Relaxed structures: P213 FeSi(110) on P63/mmc BN(0001)

2 cells of FeSi(110) on 10 of BN(0001), with [001] along [1-100]; the film is strained by +0.6% and −1.5% in the plane and +0.5% along its normal. The learned potential PET-MAD placed the film on the substrate, for up to three pairs of terminations. DFT then relaxed up to 6 Å on each side of the interface, with the rest of the substrate held and the rest of the film rigid, and the same atoms of each slab alone.

The interface (60 B, 64 Fe, 60 N and 64 Si atoms), relaxed in r2SCAN+rVV10:
248
Lattice="0 4.3341 0 -12.5114 0 0 0 0 57.6" pbc="T T F"
N -11.244 0.723 6.74
N -8.742 0.723 6.74
N -6.239 0.723 6.74
N -3.737 0.723 6.74
N -1.235 0.723 6.74
B -12.495 1.445 6.741
B -9.992 1.445 6.741
B -7.49 1.445 6.741
B -4.988 1.445 6.741
B -2.486 1.445 6.741
N -12.495 2.89 6.74
N -9.993 2.89 6.74
N -7.49 2.89 6.74
N -4.988 2.89 6.74
N -2.486 2.89 6.74
B -11.244 3.612 6.741
B -8.741 3.612 6.741
B -6.239 3.612 6.741
B -3.737 3.612 6.741
B -1.234 3.612 6.741
B -11.27 0.713 10.064
B -8.768 0.713 10.064
B -6.265 0.713 10.064
B -3.763 0.713 10.064
B -1.261 0.713 10.064
N -10.019 1.436 10.064
N -7.517 1.436 10.064
N -5.014 1.436 10.064
N -2.512 1.436 10.064
N -0.01 1.436 10.064
B -10.019 2.88 10.064
B -7.516 2.88 10.064
B -5.014 2.88 10.064
B -2.512 2.88 10.064
B -0.01 2.88 10.064
N -11.27 3.603 10.064
N -8.768 3.603 10.064
N -6.266 3.603 10.064
N -3.763 3.603 10.064
N -1.261 3.603 10.064
N -11.26 0.722 13.432
N -8.758 0.722 13.432
N -6.256 0.722 13.432
N -3.753 0.722 13.432
N -1.251 0.722 13.432
B -10.009 1.445 13.432
B -7.507 1.445 13.432
B -5.005 1.445 13.432
B -2.502 1.445 13.432
B 0 1.445 13.432
N -10.009 2.889 13.432
N -7.507 2.889 13.432
N -5.005 2.889 13.432
N -2.502 2.889 13.432
N 0 2.889 13.432
B -11.26 3.612 13.432
B -8.758 3.612 13.432
B -6.256 3.612 13.432
B -3.753 3.612 13.432
B -1.251 3.612 13.432
B -11.26 0.722 16.668
B -8.758 0.722 16.668
B -6.256 0.722 16.668
B -3.753 0.722 16.668
B -1.251 0.722 16.668
N -10.009 1.445 16.668
N -7.507 1.445 16.668
N -5.005 1.445 16.668
N -2.502 1.445 16.668
N 0 1.445 16.668
B -10.009 2.889 16.668
B -7.507 2.889 16.668
B -5.005 2.889 16.668
B -2.502 2.889 16.668
B 0 2.889 16.668
N -11.26 3.612 16.668
N -8.758 3.612 16.668
N -6.256 3.612 16.668
N -3.753 3.612 16.668
N -1.251 3.612 16.668
N -11.264 0.753 19.98
N -8.763 0.753 19.983
N -6.26 0.753 19.979
N -3.758 0.752 19.973
N -1.255 0.752 19.976
B -10.014 1.476 19.982
B -7.511 1.474 19.981
B -5.008 1.475 19.976
B -2.507 1.474 19.975
B -0.004 1.475 19.978
N -10.014 2.921 19.982
N -7.511 2.919 19.983
N -5.009 2.92 19.975
N -2.507 2.919 19.974
N -0.004 2.92 19.978
B -11.265 3.643 19.981
B -8.762 3.642 19.983
B -6.26 3.643 19.979
B -3.758 3.642 19.974
B -1.256 3.642 19.977
N -5.004 1.501 23.247
B -11.259 0.779 23.272
B -8.757 0.776 23.302
B -6.255 0.779 23.284
B -3.752 0.779 23.259
B -1.25 0.777 23.282
N -12.51 1.499 23.275
N -10.007 1.498 23.27
N -7.507 1.5 23.311
N -2.501 1.5 23.27
B -10.006 2.941 23.281
B -7.505 2.944 23.307
B -5.003 2.944 23.259
B -2.501 2.944 23.27
B -0.001 2.942 23.275
N -11.259 3.665 23.265
N -8.757 3.665 23.309
N -6.254 3.667 23.284
N -3.752 3.667 23.252
N -1.25 3.666 23.285
Si -11.188 3.846 26.439
Si -4.923 3.852 26.439
Fe -10.659 1.678 27.028
Fe -4.413 1.683 27.032
Si -2.542 2.944 26.985
Si -8.798 2.952 26.982
Fe -2.032 0.749 27.681
Fe -8.287 0.753 27.684
Fe -6.637 2.905 27.817
Fe -0.382 2.905 27.815
Si -12.37 0.783 28.385
Si -6.116 0.781 28.39
Fe -10.475 3.87 28.607
Fe -4.22 3.871 28.607
Si -9.812 1.626 29.119
Si -3.555 1.625 29.119
Si -8.222 3.772 29.487
Si -1.966 3.772 29.486
Fe -7.521 1.685 30.065
Fe -1.265 1.684 30.064
Si -11.951 2.986 30.065
Si -5.695 2.986 30.066
Fe -11.37 0.733 30.792
Fe -5.115 0.732 30.792
Fe -9.787 2.898 30.96
Fe -3.531 2.897 30.959
Si -9.226 0.806 31.633
Si -2.97 0.806 31.633
Fe -7.374 3.863 31.642
Fe -1.118 3.863 31.642
Si -6.669 1.614 32.2
Si -0.413 1.614 32.2
Si -11.365 3.78 32.629
Si -5.11 3.78 32.629
Fe -10.652 1.698 33.192
Fe -4.397 1.698 33.192
Si -8.803 2.979 33.196
Si -2.547 2.979 33.196
Fe -8.232 0.723 33.906
Fe -1.976 0.723 33.906
Fe -6.667 2.889 34.053
Fe -0.411 2.889 34.053
Si -12.353 0.806 34.761
Si -6.097 0.806 34.761
Fe -10.505 3.865 34.763
Fe -4.249 3.865 34.763
Si -9.796 1.614 35.326
Si -3.541 1.614 35.326
Si -8.238 3.78 35.755
Si -1.982 3.78 35.755
Fe -7.525 1.698 36.318
Fe -1.269 1.698 36.318
Si -11.93 2.979 36.322
Si -5.675 2.979 36.322
Fe -11.36 0.723 37.032
Fe -5.104 0.723 37.032
Fe -9.794 2.889 37.18
Fe -3.539 2.889 37.18
Si -9.225 0.806 37.887
Si -2.969 0.806 37.887
Fe -7.377 3.865 37.889
Fe -1.121 3.865 37.889
Si -6.669 1.614 38.452
Si -0.413 1.614 38.452
Si -11.365 3.78 38.882
Si -5.11 3.78 38.882
Fe -10.652 1.698 39.444
Fe -4.397 1.698 39.444
Si -8.803 2.979 39.448
Si -2.547 2.979 39.448
Fe -8.232 0.723 40.158
Fe -1.976 0.723 40.158
Fe -6.667 2.889 40.306
Fe -0.411 2.889 40.306
Si -12.353 0.806 41.014
Si -6.097 0.806 41.014
Fe -10.505 3.865 41.016
Fe -4.249 3.865 41.016
Si -9.796 1.614 41.578
Si -3.541 1.614 41.578
Si -8.238 3.78 42.008
Si -1.982 3.78 42.008
Fe -7.525 1.698 42.57
Fe -1.269 1.698 42.57
Si -11.93 2.979 42.574
Si -5.675 2.979 42.574
Fe -11.36 0.723 43.284
Fe -5.104 0.723 43.284
Fe -9.794 2.889 43.432
Fe -3.539 2.889 43.432
Si -9.225 0.806 44.14
Si -2.969 0.806 44.14
Fe -7.377 3.865 44.142
Fe -1.121 3.865 44.142
Si -6.669 1.614 44.705
Si -0.413 1.614 44.705
Si -11.365 3.78 45.134
Si -5.11 3.78 45.134
Fe -10.659 1.694 45.691
Fe -4.404 1.694 45.691
Si -8.808 2.975 45.69
Si -2.552 2.975 45.69
Fe -8.243 0.731 46.374
Fe -1.987 0.731 46.374
Fe -6.664 2.897 46.542
Fe -0.408 2.897 46.542
Si -12.337 0.814 47.259
Si -6.082 0.814 47.259
Fe -10.51 3.848 47.261
Fe -4.255 3.848 47.261
Si -9.824 1.612 47.827
Si -3.568 1.612 47.827
Si -8.217 3.786 48.202
Si -1.962 3.786 48.202
Fe -7.557 1.7 48.731
Fe -1.301 1.7 48.731
Si -11.901 2.962 48.954
Si -5.645 2.962 48.954
Fe -11.387 0.747 49.487
Fe -5.131 0.747 49.487
Fe -9.722 2.923 49.637
Fe -3.466 2.923 49.637
Si -9.219 0.776 50.286
Si -2.963 0.776 50.286
Fe -7.348 3.832 50.297
Fe -1.093 3.832 50.297
Si -6.785 1.656 50.87
Si -0.529 1.656 50.87

The strained slab of P213 FeSi(110) alone (64 Fe and 64 Si atoms), relaxed in r2SCAN+rVV10:
128
Lattice="0 4.3341 0 -12.5114 0 0 0 0 38.4" pbc="T T F"
Si -11.161 3.862 6.952
Si -4.905 3.862 6.952
Si -8.793 2.952 7.53
Si -2.537 2.952 7.53
Fe -10.666 1.692 7.565
Fe -4.41 1.692 7.565
Fe -8.281 0.756 8.22
Fe -2.026 0.756 8.22
Fe -6.628 2.912 8.355
Fe -0.373 2.912 8.355
Si -12.366 0.786 8.922
Si -6.11 0.786 8.922
Fe -10.471 3.877 9.137
Fe -4.216 3.877 9.137
Si -9.808 1.631 9.654
Si -3.552 1.631 9.654
Si -8.217 3.779 10.024
Si -1.961 3.779 10.024
Fe -7.515 1.691 10.599
Fe -1.259 1.691 10.599
Si -11.945 2.993 10.6
Si -5.69 2.993 10.6
Fe -11.364 0.74 11.326
Fe -5.109 0.74 11.326
Fe -9.781 2.905 11.493
Fe -3.526 2.905 11.493
Si -9.22 0.814 12.167
Si -2.964 0.814 12.167
Fe -7.368 3.87 12.177
Fe -1.112 3.87 12.177
Si -6.662 1.621 12.734
Si -0.407 1.621 12.734
Si -11.359 3.787 13.164
Si -5.103 3.787 13.164
Fe -10.646 1.705 13.726
Fe -4.39 1.705 13.726
Si -8.796 2.986 13.73
Si -2.54 2.986 13.73
Fe -8.226 0.731 14.44
Fe -1.97 0.731 14.44
Fe -6.66 2.896 14.588
Fe -0.405 2.896 14.588
Si -12.346 0.814 15.296
Si -6.09 0.814 15.296
Fe -10.498 3.873 15.298
Fe -4.242 3.873 15.298
Si -9.79 1.621 15.86
Si -3.534 1.621 15.86
Si -8.231 3.787 16.29
Si -1.975 3.787 16.29
Fe -7.518 1.705 16.852
Fe -1.262 1.705 16.852
Si -11.924 2.986 16.856
Si -5.668 2.986 16.856
Fe -11.353 0.731 17.566
Fe -5.098 0.731 17.566
Fe -9.788 2.896 17.714
Fe -3.532 2.896 17.714
Si -9.218 0.814 18.422
Si -2.963 0.814 18.422
Fe -7.37 3.873 18.424
Fe -1.115 3.873 18.424
Si -6.662 1.621 18.987
Si -0.407 1.621 18.987
Si -11.359 3.787 19.416
Si -5.103 3.787 19.416
Fe -10.646 1.705 19.979
Fe -4.39 1.705 19.979
Si -8.796 2.986 19.982
Si -2.54 2.986 19.982
Fe -8.226 0.731 20.692
Fe -1.97 0.731 20.692
Fe -6.66 2.896 20.84
Fe -0.405 2.896 20.84
Si -12.346 0.814 21.548
Si -6.09 0.814 21.548
Fe -10.498 3.873 21.55
Fe -4.242 3.873 21.55
Si -9.79 1.621 22.113
Si -3.534 1.621 22.113
Si -8.231 3.787 22.542
Si -1.975 3.787 22.542
Fe -7.518 1.705 23.105
Fe -1.262 1.705 23.105
Si -11.924 2.986 23.108
Si -5.668 2.986 23.108
Fe -11.353 0.731 23.819
Fe -5.098 0.731 23.819
Fe -9.788 2.896 23.966
Fe -3.532 2.896 23.966
Si -9.218 0.814 24.674
Si -2.963 0.814 24.674
Fe -7.37 3.873 24.676
Fe -1.115 3.873 24.676
Si -6.662 1.621 25.239
Si -0.407 1.621 25.239
Si -11.359 3.787 25.668
Si -5.103 3.787 25.668
Fe -10.653 1.701 26.226
Fe -4.397 1.701 26.226
Si -8.802 2.982 26.224
Si -2.546 2.982 26.224
Fe -8.236 0.738 26.909
Fe -1.981 0.738 26.909
Fe -6.657 2.904 27.076
Fe -0.402 2.904 27.076
Si -12.331 0.821 27.793
Si -6.075 0.821 27.793
Fe -10.504 3.855 27.796
Fe -4.248 3.855 27.796
Si -9.818 1.62 28.362
Si -3.562 1.62 28.362
Si -8.211 3.793 28.736
Si -1.955 3.793 28.736
Fe -7.551 1.708 29.266
Fe -1.295 1.708 29.266
Si -11.894 2.97 29.488
Si -5.639 2.97 29.488
Fe -11.38 0.755 30.021
Fe -5.125 0.755 30.021
Fe -9.716 2.931 30.171
Fe -3.46 2.931 30.171
Si -9.213 0.784 30.82
Si -2.957 0.784 30.82
Fe -7.342 3.839 30.831
Fe -1.086 3.839 30.831
Si -6.779 1.663 31.404
Si -0.523 1.663 31.404
